Relaxed structures: Pca21 HfO2(100) on P-421m AgYTe2(001)

2 cells of HfO2(100) on 1 of AgYTe2(001), with [01-1] along [100]; the film is strained by +0.5% and +0.0% in the plane and +0.1% along its normal. The learned potential PET-MAD placed the film on the substrate, for up to three pairs of terminations. DFT then relaxed up to 6 Å on each side of the interface, with the rest of the substrate held and the rest of the film rigid, and the same atoms of each slab alone.

The interface (10 Ag, 28 Hf, 56 O, 20 Te and 10 Y atoms), relaxed in r2SCAN+rVV10:
124
Lattice="7.1244 0 0 0 7.1244 0 0 0 56" pbc="T T F"
Te 2.019 1.553 7.561
Te 5.11 5.587 7.56
Y 7.122 3.567 8.42
Ag 0.001 0.004 8.922
Ag 3.559 3.57 8.915
Y 3.564 0.001 9.725
Te 5.609 2.054 10.39
Te 1.514 5.077 10.391
Te 2.12 1.442 12.257
Te 5.004 5.682 12.257
Y 0 3.562 12.644
Ag 0 0 13.581
Ag 3.562 3.562 13.581
Y 3.562 0 14.518
Te 5.682 2.12 14.905
Te 1.442 5.004 14.905
Te 2.12 1.442 16.891
Te 5.004 5.682 16.891
Y 0 3.562 17.277
Ag 0 0 18.215
Ag 3.562 3.562 18.215
Y 3.562 0 19.152
Te 5.682 2.12 19.539
Te 1.442 5.004 19.539
Te 2.12 1.442 21.525
Te 5.004 5.682 21.525
Y 0 3.562 21.911
Ag 0 0 22.849
Ag 3.562 3.562 22.849
Y 3.562 0 23.786
Te 5.681 2.1 24.141
Te 1.442 5.027 24.139
Te 2.179 1.537 26.145
Te 4.873 5.712 26.292
Y 7.06 3.61 26.41
Ag 0.109 6.995 27.147
Ag 3.785 3.418 27.523
Te 1.527 5.017 28.507
Te 5.927 1.917 28.615
Y 3.375 0.194 28.756
O 1.858 0.367 30.496
O 4.861 3.917 30.647
O 4.57 0.05 30.733
O 1.251 3.606 31.021
Hf 5.009 2.094 31.43
Hf 1.453 5.568 31.393
Hf 1.438 1.868 31.814
Hf 4.946 5.498 31.792
O 6.632 1.448 32.347
O 3.053 5.099 32.456
O 6.893 5.575 32.496
O 3.365 1.937 32.632
O 1.54 0.111 33.171
O 5.137 3.685 33.183
O 1.307 3.127 33.632
O 4.864 6.754 33.57
Hf 6.829 0.065 34.1
Hf 3.276 3.635 34.115
Hf 3.139 0.127 34.463
Hf 6.718 3.662 34.485
O 6.171 1.746 35.02
O 2.62 5.321 35.043
O 3.094 2.006 35.44
O 6.657 5.563 35.405
O 1.281 0.228 35.753
O 4.85 3.786 35.76
O 0.801 3.526 36.227
O 4.364 7.088 36.227
Hf 4.923 1.937 36.762
Hf 1.361 5.499 36.762
Hf 1.484 1.815 37.098
Hf 5.046 5.378 37.098
O 6.626 1.257 37.637
O 3.064 4.819 37.637
O 3.338 1.746 38.146
O 6.9 5.308 38.146
O 5.12 3.526 38.328
O 1.558 7.088 38.328
O 1.284 3.038 38.837
O 4.846 6.6 38.837
Hf 6.828 0.035 39.375
Hf 3.266 3.597 39.375
Hf 3.144 0.155 39.713
Hf 6.706 3.717 39.713
O 6.147 1.744 40.248
O 2.585 5.306 40.248
O 3.067 2.016 40.761
O 6.629 5.578 40.761
O 1.285 0.235 40.939
O 4.847 3.797 40.939
O 0.801 3.526 41.452
O 4.364 7.088 41.452
Hf 4.923 1.937 41.987
Hf 1.361 5.499 41.987
Hf 1.484 1.815 42.324
Hf 5.046 5.378 42.324
O 6.626 1.257 42.863
O 3.064 4.819 42.863
O 3.327 1.742 43.323
O 6.89 5.304 43.323
O 5.107 3.534 43.646
O 1.544 7.097 43.646
O 1.3 3.086 44.048
O 4.862 6.648 44.048
Hf 6.794 0.031 44.633
Hf 3.232 3.593 44.633
Hf 3.163 0.137 44.947
Hf 6.726 3.699 44.947
O 6.319 1.755 45.557
O 2.757 5.317 45.557
O 3.142 1.962 45.879
O 6.704 5.525 45.879
O 1.381 0.173 46.429
O 4.944 3.735 46.429
O 4.597 0.007 46.668
O 1.035 3.569 46.668
Hf 4.924 1.868 47.36
Hf 1.361 5.43 47.36
Hf 1.459 1.856 47.537
Hf 5.021 5.418 47.537
O 6.7 1.757 48.289
O 3.138 5.319 48.289
O 3.213 1.913 48.467
O 6.776 5.476 48.467

The strained slab of Pca21 HfO2(100) alone (28 Hf and 56 O atoms), relaxed in r2SCAN+rVV10:
84
Lattice="7.1244 0 0 0 7.1244 0 0 0 32" pbc="T T F"
O 1.355 2.995 7.147
O 5.145 3.72 7.102
O 1.354 6.541 7.107
O 4.716 0.104 7.248
Hf 1.454 1.173 8.027
Hf 4.969 1.978 8.045
Hf 1.292 4.751 8.054
Hf 4.923 5.466 8.144
O 6.709 1.32 8.785
O 3.116 4.887 8.799
O 3.214 1.721 9.097
O 6.746 5.298 9.132
O 5.046 3.407 9.679
O 1.488 7.081 9.725
O 1.256 3.419 9.889
O 4.819 6.686 9.973
Hf 6.775 0.011 10.577
Hf 3.21 3.584 10.565
Hf 3.124 0.111 10.917
Hf 6.663 3.692 10.909
O 6.203 1.719 11.466
O 2.651 5.29 11.488
O 3.044 1.985 11.884
O 6.618 5.543 11.906
O 1.278 0.187 12.226
O 4.84 3.755 12.21
O 0.798 3.502 12.669
O 4.36 7.064 12.669
Hf 4.92 1.913 13.204
Hf 1.358 5.475 13.204
Hf 1.481 1.792 13.541
Hf 5.043 5.354 13.541
O 6.622 1.233 14.08
O 3.06 4.796 14.08
O 3.335 1.723 14.588
O 6.897 5.285 14.588
O 5.117 3.502 14.771
O 1.554 7.065 14.771
O 1.28 3.014 15.279
O 4.842 6.576 15.279
Hf 6.825 0.011 15.817
Hf 3.263 3.573 15.817
Hf 3.14 0.131 16.155
Hf 6.702 3.693 16.155
O 6.144 1.72 16.691
O 2.581 5.283 16.691
O 3.063 1.992 17.203
O 6.626 5.554 17.203
O 1.282 0.211 17.382
O 4.844 3.773 17.382
O 0.798 3.502 17.895
O 4.36 7.064 17.895
Hf 4.92 1.913 18.43
Hf 1.358 5.475 18.43
Hf 1.481 1.792 18.766
Hf 5.043 5.354 18.766
O 6.622 1.233 19.306
O 3.06 4.796 19.306
O 3.324 1.718 19.765
O 6.886 5.281 19.765
O 5.103 3.511 20.089
O 1.541 7.073 20.089
O 1.297 3.062 20.491
O 4.859 6.624 20.491
Hf 6.791 0.008 21.076
Hf 3.229 3.57 21.076
Hf 3.16 0.114 21.39
Hf 6.722 3.676 21.39
O 6.316 1.731 22
O 2.753 5.293 22
O 3.138 1.939 22.322
O 6.701 5.501 22.322
O 1.378 0.149 22.872
O 4.94 3.712 22.872
O 1.031 3.545 23.111
O 4.593 7.108 23.111
Hf 4.92 1.844 23.803
Hf 1.358 5.407 23.803
Hf 1.456 1.832 23.98
Hf 5.018 5.394 23.98
O 6.697 1.734 24.732
O 3.134 5.296 24.732
O 3.21 1.89 24.91
O 6.772 5.452 24.91
